Relaxed structures from a DFT study of atomic C adsorbed on Ir(111) precovered with 7.8 CH per nm²

They can include metastable forms and reference structures, such as a clean host or a free molecule. Learned potentials proposed many of the starting structures, and made any amorphous part.

A slab (C9H8Ir96), relaxed in rev-vdW-DF2 with the first 64 atoms held:
113
Lattice="10.9144 0 0 -5.4572 9.4522 0 0 0 27.5" pbc="T T F"
Ir 1.364 0.788 6
Ir 4.093 0.788 6
Ir 6.822 0.788 6
Ir 9.55 0.788 6
Ir 0 3.151 6
Ir 2.729 3.151 6
Ir 5.457 3.151 6
Ir 8.186 3.151 6
Ir -1.364 5.514 6
Ir 1.364 5.514 6
Ir 4.093 5.514 6
Ir 6.822 5.514 6
Ir -2.729 7.877 6
Ir 0 7.877 6
Ir 2.729 7.877 6
Ir 5.457 7.877 6
Ir 0 0 8.228
Ir 2.729 0 8.228
Ir 5.457 0 8.228
Ir 8.186 0 8.228
Ir -1.364 2.363 8.228
Ir 1.364 2.363 8.228
Ir 4.093 2.363 8.228
Ir 6.822 2.363 8.228
Ir -2.729 4.726 8.228
Ir 0 4.726 8.228
Ir 2.729 4.726 8.228
Ir 5.457 4.726 8.228
Ir -4.093 7.089 8.228
Ir -1.364 7.089 8.228
Ir 1.364 7.089 8.228
Ir 4.093 7.089 8.228
Ir 0 1.575 10.456
Ir 2.729 1.575 10.456
Ir 5.457 1.575 10.456
Ir 8.186 1.575 10.456
Ir -1.364 3.938 10.456
Ir 1.364 3.938 10.456
Ir 4.093 3.938 10.456
Ir 6.822 3.938 10.456
Ir -2.729 6.301 10.456
Ir 0 6.301 10.456
Ir 2.729 6.301 10.456
Ir 5.457 6.301 10.456
Ir -4.093 8.665 10.456
Ir -1.364 8.665 10.456
Ir 1.364 8.665 10.456
Ir 4.093 8.665 10.456
Ir 1.364 0.788 12.684
Ir 4.093 0.788 12.684
Ir 6.822 0.788 12.684
Ir 9.55 0.788 12.684
Ir 0 3.151 12.684
Ir 2.729 3.151 12.684
Ir 5.457 3.151 12.684
Ir 8.186 3.151 12.684
Ir -1.364 5.514 12.684
Ir 1.364 5.514 12.684
Ir 4.093 5.514 12.684
Ir 6.822 5.514 12.684
Ir -2.729 7.877 12.684
Ir 0 7.877 12.684
Ir 2.729 7.877 12.684
Ir 5.457 7.877 12.684
Ir 2.739 -0.001 14.92
Ir 5.464 0.001 14.87
Ir 10.909 0 14.884
Ir -1.355 2.354 14.929
Ir 1.362 2.375 14.874
Ir 4.088 2.356 14.865
Ir 6.812 2.351 14.937
Ir -2.721 4.713 14.904
Ir 0.005 4.728 14.854
Ir 2.748 4.726 14.927
Ir 5.459 4.717 14.875
Ir -1.363 7.078 14.904
Ir 1.379 7.104 14.919
Ir 4.097 7.093 14.885
Ir 6.812 7.081 14.913
Ir 2.73 9.449 14.884
Ir 0.087 1.534 17.123
Ir 2.726 1.624 17.133
Ir 1.406 3.909 17.134
Ir 0.047 6.305 17.137
Ir 2.75 6.293 17.129
Ir -2.721 6.351 17.146
Ir 5.43 1.524 17.24
Ir 8.197 1.597 17.24
Ir -1.373 3.912 17.239
Ir 6.887 3.925 17.232
Ir 5.485 6.247 17.215
Ir 1.372 8.652 17.229
Ir 4.122 3.916 17.252
Ir -1.352 8.604 17.253
Ir -4.017 8.652 17.252
Ir 4.137 8.665 17.318
C 0.102 4.763 18.276
C 8.163 0.042 18.504
C 0.137 0.095 18.497
C 4.016 2.315 18.475
C 8.209 3.132 18.543
C 5.537 4.697 18.503
C 4.059 6.978 18.461
C -2.699 7.797 18.536
C -0.011 9.395 18.508
H 8.132 0.04 19.601
H 0.133 0.138 19.593
H 4.001 2.275 19.572
H 8.221 3.153 19.639
H 5.515 4.695 19.599
H 4.038 6.913 19.557
H -2.695 7.752 19.631
H 0.008 9.415 19.605

A slab (C9H8Ir96), relaxed in rev-vdW-DF2 with the first 64 atoms held:
113
Lattice="10.9144 0 0 -5.4572 9.4522 0 0 0 27.5" pbc="T T F"
Ir 1.364 0.788 6
Ir 4.093 0.788 6
Ir 6.822 0.788 6
Ir 9.55 0.788 6
Ir 0 3.151 6
Ir 2.729 3.151 6
Ir 5.457 3.151 6
Ir 8.186 3.151 6
Ir -1.364 5.514 6
Ir 1.364 5.514 6
Ir 4.093 5.514 6
Ir 6.822 5.514 6
Ir -2.729 7.877 6
Ir 0 7.877 6
Ir 2.729 7.877 6
Ir 5.457 7.877 6
Ir 0 0 8.228
Ir 2.729 0 8.228
Ir 5.457 0 8.228
Ir 8.186 0 8.228
Ir -1.364 2.363 8.228
Ir 1.364 2.363 8.228
Ir 4.093 2.363 8.228
Ir 6.822 2.363 8.228
Ir -2.729 4.726 8.228
Ir 0 4.726 8.228
Ir 2.729 4.726 8.228
Ir 5.457 4.726 8.228
Ir -4.093 7.089 8.228
Ir -1.364 7.089 8.228
Ir 1.364 7.089 8.228
Ir 4.093 7.089 8.228
Ir 0 1.575 10.456
Ir 2.729 1.575 10.456
Ir 5.457 1.575 10.456
Ir 8.186 1.575 10.456
Ir -1.364 3.938 10.456
Ir 1.364 3.938 10.456
Ir 4.093 3.938 10.456
Ir 6.822 3.938 10.456
Ir -2.729 6.301 10.456
Ir 0 6.301 10.456
Ir 2.729 6.301 10.456
Ir 5.457 6.301 10.456
Ir -4.093 8.665 10.456
Ir -1.364 8.665 10.456
Ir 1.364 8.665 10.456
Ir 4.093 8.665 10.456
Ir 1.364 0.788 12.684
Ir 4.093 0.788 12.684
Ir 6.822 0.788 12.684
Ir 9.55 0.788 12.684
Ir 0 3.151 12.684
Ir 2.729 3.151 12.684
Ir 5.457 3.151 12.684
Ir 8.186 3.151 12.684
Ir -1.364 5.514 12.684
Ir 1.364 5.514 12.684
Ir 4.093 5.514 12.684
Ir 6.822 5.514 12.684
Ir -2.729 7.877 12.684
Ir 0 7.877 12.684
Ir 2.729 7.877 12.684
Ir 5.457 7.877 12.684
Ir 2.737 0 14.917
Ir 5.452 0.004 14.89
Ir 8.191 0.018 14.934
Ir -1.364 2.366 14.888
Ir 1.349 2.361 14.916
Ir 4.089 2.358 14.891
Ir 6.814 2.362 14.891
Ir 0.002 4.718 14.852
Ir 2.735 4.719 14.902
Ir 5.461 4.714 14.878
Ir 8.179 4.713 14.945
Ir -4.086 7.086 14.869
Ir -1.36 7.082 14.876
Ir 1.379 7.082 14.91
Ir 4.115 7.086 14.914
Ir -5.45 9.449 14.867
Ir 2.716 1.581 17.134
Ir 1.427 3.941 17.137
Ir -2.689 6.318 17.12
Ir -0.004 6.321 17.133
Ir -1.333 8.616 17.137
Ir 0.038 1.54 17.224
Ir 8.198 1.591 17.208
Ir -1.359 3.942 17.232
Ir 6.834 3.936 17.249
Ir 4.067 3.959 17.241
Ir 2.775 6.326 17.161
Ir 5.494 6.284 17.224
Ir 1.408 8.611 17.25
Ir -4.04 8.678 17.238
Ir 5.455 1.521 17.329
Ir 4.085 8.636 17.257
C 0.128 4.798 18.283
C -3.976 7.061 18.447
C -1.326 2.352 18.463
C 3.951 2.354 18.477
C 6.873 2.364 18.511
C 5.436 4.749 18.497
C 2.753 7.79 18.533
C -0.035 9.277 18.497
C -5.437 9.426 18.498
H -3.962 7.009 19.543
H -1.327 2.361 19.56
H 3.921 2.352 19.574
H 6.908 2.378 19.608
H 5.458 4.73 19.594
H 2.749 7.744 19.628
H -0.075 9.249 19.593
H -5.441 9.428 19.595

A slab (C9H8Ir96), relaxed in rev-vdW-DF2 with the first 64 atoms held:
113
Lattice="10.9144 0 0 -5.4572 9.4522 0 0 0 27.5" pbc="T T F"
Ir 1.364 0.788 6
Ir 4.093 0.788 6
Ir 6.822 0.788 6
Ir 9.55 0.788 6
Ir 0 3.151 6
Ir 2.729 3.151 6
Ir 5.457 3.151 6
Ir 8.186 3.151 6
Ir -1.364 5.514 6
Ir 1.364 5.514 6
Ir 4.093 5.514 6
Ir 6.822 5.514 6
Ir -2.729 7.877 6
Ir 0 7.877 6
Ir 2.729 7.877 6
Ir 5.457 7.877 6
Ir 0 0 8.228
Ir 2.729 0 8.228
Ir 5.457 0 8.228
Ir 8.186 0 8.228
Ir -1.364 2.363 8.228
Ir 1.364 2.363 8.228
Ir 4.093 2.363 8.228
Ir 6.822 2.363 8.228
Ir -2.729 4.726 8.228
Ir 0 4.726 8.228
Ir 2.729 4.726 8.228
Ir 5.457 4.726 8.228
Ir -4.093 7.089 8.228
Ir -1.364 7.089 8.228
Ir 1.364 7.089 8.228
Ir 4.093 7.089 8.228
Ir 0 1.575 10.456
Ir 2.729 1.575 10.456
Ir 5.457 1.575 10.456
Ir 8.186 1.575 10.456
Ir -1.364 3.938 10.456
Ir 1.364 3.938 10.456
Ir 4.093 3.938 10.456
Ir 6.822 3.938 10.456
Ir -2.729 6.301 10.456
Ir 0 6.301 10.456
Ir 2.729 6.301 10.456
Ir 5.457 6.301 10.456
Ir -4.093 8.665 10.456
Ir -1.364 8.665 10.456
Ir 1.364 8.665 10.456
Ir 4.093 8.665 10.456
Ir 1.364 0.788 12.684
Ir 4.093 0.788 12.684
Ir 6.822 0.788 12.684
Ir 9.55 0.788 12.684
Ir 0 3.151 12.684
Ir 2.729 3.151 12.684
Ir 5.457 3.151 12.684
Ir 8.186 3.151 12.684
Ir -1.364 5.514 12.684
Ir 1.364 5.514 12.684
Ir 4.093 5.514 12.684
Ir 6.822 5.514 12.684
Ir -2.729 7.877 12.684
Ir 0 7.877 12.684
Ir 2.729 7.877 12.684
Ir 5.457 7.877 12.684
Ir 0.004 0.004 14.916
Ir 2.727 0.004 14.864
Ir 5.463 0.001 14.915
Ir 8.198 0.003 14.904
Ir 4.077 2.35 14.903
Ir -1.367 2.37 14.914
Ir 1.373 2.363 14.897
Ir 6.807 2.357 14.866
Ir 0.004 4.719 14.88
Ir 2.735 4.717 14.893
Ir 5.451 4.728 14.922
Ir 8.189 4.717 14.89
Ir -4.085 7.084 14.896
Ir -1.356 7.098 14.913
Ir 1.385 7.08 14.92
Ir 4.094 7.085 14.872
Ir 5.511 1.633 17.122
Ir 4.089 3.906 17.129
Ir -1.33 3.985 17.116
Ir -2.783 6.24 17.127
Ir -4.064 8.638 17.13
Ir -0.041 1.558 17.236
Ir 2.765 1.579 17.239
Ir 8.199 1.566 17.246
Ir 2.797 6.33 17.228
Ir -1.302 8.631 17.236
Ir 1.336 8.634 17.156
Ir 4.099 8.693 17.232
Ir 6.843 3.945 17.265
Ir 1.362 3.954 17.313
Ir -0.005 6.328 17.259
Ir 5.503 6.317 17.272
C -2.773 9.347 18.322
C 9.544 0.789 18.548
C 1.327 2.293 18.488
C 6.788 2.334 18.502
C 2.859 4.731 18.462
C -0.135 4.755 18.503
C 6.884 5.53 18.535
C 4.142 7.147 18.518
C 0.093 7.894 18.527
H 9.549 0.783 19.644
H 1.358 2.252 19.583
H 6.744 2.307 19.597
H -0.166 4.719 19.6
H 2.931 4.727 19.558
H 6.945 5.562 19.63
H 4.128 7.131 19.614
H 0.084 7.939 19.622

A slab (C9H8Ir96), relaxed in rev-vdW-DF2 with the first 64 atoms held:
113
Lattice="10.9144 0 0 -5.4572 9.4522 0 0 0 27.5" pbc="T T F"
Ir 1.364 0.788 6
Ir 4.093 0.788 6
Ir 6.822 0.788 6
Ir 9.55 0.788 6
Ir 0 3.151 6
Ir 2.729 3.151 6
Ir 5.457 3.151 6
Ir 8.186 3.151 6
Ir -1.364 5.514 6
Ir 1.364 5.514 6
Ir 4.093 5.514 6
Ir 6.822 5.514 6
Ir -2.729 7.877 6
Ir 0 7.877 6
Ir 2.729 7.877 6
Ir 5.457 7.877 6
Ir 0 0 8.228
Ir 2.729 0 8.228
Ir 5.457 0 8.228
Ir 8.186 0 8.228
Ir -1.364 2.363 8.228
Ir 1.364 2.363 8.228
Ir 4.093 2.363 8.228
Ir 6.822 2.363 8.228
Ir -2.729 4.726 8.228
Ir 0 4.726 8.228
Ir 2.729 4.726 8.228
Ir 5.457 4.726 8.228
Ir -4.093 7.089 8.228
Ir -1.364 7.089 8.228
Ir 1.364 7.089 8.228
Ir 4.093 7.089 8.228
Ir 0 1.575 10.456
Ir 2.729 1.575 10.456
Ir 5.457 1.575 10.456
Ir 8.186 1.575 10.456
Ir -1.364 3.938 10.456
Ir 1.364 3.938 10.456
Ir 4.093 3.938 10.456
Ir 6.822 3.938 10.456
Ir -2.729 6.301 10.456
Ir 0 6.301 10.456
Ir 2.729 6.301 10.456
Ir 5.457 6.301 10.456
Ir -4.093 8.665 10.456
Ir -1.364 8.665 10.456
Ir 1.364 8.665 10.456
Ir 4.093 8.665 10.456
Ir 1.364 0.788 12.684
Ir 4.093 0.788 12.684
Ir 6.822 0.788 12.684
Ir 9.55 0.788 12.684
Ir 0 3.151 12.684
Ir 2.729 3.151 12.684
Ir 5.457 3.151 12.684
Ir 8.186 3.151 12.684
Ir -1.364 5.514 12.684
Ir 1.364 5.514 12.684
Ir 4.093 5.514 12.684
Ir 6.822 5.514 12.684
Ir -2.729 7.877 12.684
Ir 0 7.877 12.684
Ir 2.729 7.877 12.684
Ir 5.457 7.877 12.684
Ir -1.36 2.356 14.93
Ir 1.363 2.373 14.878
Ir 4.088 2.358 14.869
Ir 6.811 2.352 14.928
Ir -2.729 4.726 14.923
Ir 0.006 4.724 14.854
Ir 2.749 4.727 14.927
Ir 5.462 4.724 14.891
Ir -1.351 7.078 14.88
Ir 1.383 7.097 14.927
Ir 4.105 7.092 14.9
Ir 6.824 7.083 14.882
Ir -2.722 9.446 14.919
Ir -0.001 9.448 14.87
Ir 2.731 9.449 14.883
Ir 5.454 9.448 14.883
Ir 0.066 1.557 17.129
Ir 2.705 1.587 17.13
Ir 1.393 3.918 17.137
Ir -2.696 6.347 17.126
Ir 0.016 6.318 17.134
Ir 2.753 6.292 17.137
Ir -1.345 8.609 17.141
Ir 8.182 1.596 17.243
Ir -1.389 3.912 17.25
Ir 4.094 3.908 17.231
Ir 6.86 3.892 17.243
Ir 1.362 8.649 17.234
Ir 5.42 1.534 17.25
Ir 5.498 6.265 17.317
Ir -4.022 8.694 17.254
Ir 4.101 8.684 17.325
C 0.085 4.766 18.275
C 0.101 0.123 18.493
C 8.13 0.053 18.517
C 3.985 2.309 18.465
C 5.491 4.624 18.513
C 4.005 7.015 18.497
C -3.928 7.099 18.487
C -0.076 9.364 18.471
C 8.197 3.129 18.551
H 8.101 0.052 19.614
H 0.098 0.157 19.59
H 3.96 2.277 19.562
H 8.212 3.14 19.647
H 5.477 4.599 19.61
H 3.962 6.984 19.594
H -3.896 7.072 19.584
H -0.111 9.359 19.569
